Relaxed surfaces of MgSnAs2 (I-42d)

Miller indices refer to the conventional cell with roughly a = 6.1 Å, c = 11.9 Å. A slab's termination, or an adsorbate's site, needn't be the most stable one. Unless it was free, the lattice is the bulk crystal's, which may come from another functional.

A (110) slab with H added as an adsorbate (8 As, 1 H, 4 Mg and 4 Sn atoms, net moment 1 μB), relaxed in r2SCAN+rVV10 with the first 8 atoms held:
17
Lattice="7.3262 0 0 -2.2953 6.9574 0 0 0 20.7605" pbc="T T F"
As 3.67 2.59 5.541
As -1.097 6.16 5.749
Mg 5.937 3.582 6.322
Sn 3.488 0.26 6.409
Mg 2.669 3.321 7.871
Sn -2.197 6.891 8.001
As 0.174 2.552 8.095
As 2.676 5.952 8.113
As 3.821 2.536 10.118
As -0.985 6.031 10.18
Sn -1.023 3.396 10.288
Mg 1.476 6.883 10.268
Mg -0.065 0.26 12.012
Sn 2.595 3.305 12.311
As 2.778 5.918 12.335
As 0.025 2.775 12.601
H 1.965 6.254 13.558

A (110) slab with H added as an adsorbate (8 As, 1 H, 4 Mg and 4 Sn atoms, net moment 1 μB), relaxed in r2SCAN+rVV10 with the first 8 atoms held:
17
Lattice="7.3262 0 0 -2.2953 6.9574 0 0 0 20.7605" pbc="T T F"
As 3.67 2.59 5.541
As -1.097 6.16 5.749
Mg 5.937 3.582 6.322
Sn 3.488 0.26 6.409
Mg 2.669 3.321 7.871
Sn -2.197 6.891 8.001
As 0.174 2.552 8.095
As 2.676 5.952 8.113
As 3.777 2.507 10.146
Sn -1.118 3.44 10.172
As -0.974 6.054 10.197
Mg 1.56 6.8 10.407
Mg 4.672 6.86 12
As 0.314 2.464 12.177
Sn 2.741 3.633 12.318
As 2.392 6.127 12.783
H -0.377 3.178 13.317

A (110) slab with H added as an adsorbate (8 As, 1 H, 4 Mg and 4 Sn atoms, net moment 1 μB), relaxed in r2SCAN+rVV10 with the first 8 atoms held:
17
Lattice="7.3262 0 0 -2.2953 6.9574 0 0 0 20.7605" pbc="T T F"
As 3.67 2.59 5.541
As -1.097 6.16 5.749
Mg 5.937 3.582 6.322
Sn 3.488 0.26 6.409
Mg 2.669 3.321 7.871
Sn -2.197 6.891 8.001
As 0.174 2.552 8.095
As 2.676 5.952 8.113
As 3.836 2.51 10.089
As -0.997 6.006 10.178
Sn -1.022 3.37 10.3
Mg 1.478 6.859 10.289
Mg -0.006 0.241 12.068
Sn 2.583 3.342 12.226
As 2.822 5.914 12.294
As 0.058 2.769 12.602
H 3.385 2.656 13.596

A (110) slab (8 As, 4 Mg and 4 Sn atoms), relaxed in r2SCAN+rVV10 with the first 8 atoms held:
16
Lattice="7.3262 0 0 -2.2953 6.9574 0 0 0 20.7605" pbc="T T F"
As 3.67 2.59 5.541
As -1.097 6.16 5.749
Mg 5.937 3.582 6.322
Sn 3.488 0.26 6.409
Mg 2.669 3.321 7.871
Sn -2.197 6.891 8.001
As 0.174 2.552 8.095
As 2.676 5.952 8.113
As 3.822 2.476 10.148
As -0.975 6.03 10.166
Sn -1.049 3.412 10.261
Mg 1.52 6.801 10.39
Mg 7.081 0.103 11.937
Sn 2.342 3.738 11.858
As 0.052 2.679 12.511
As 2.518 6.07 12.72
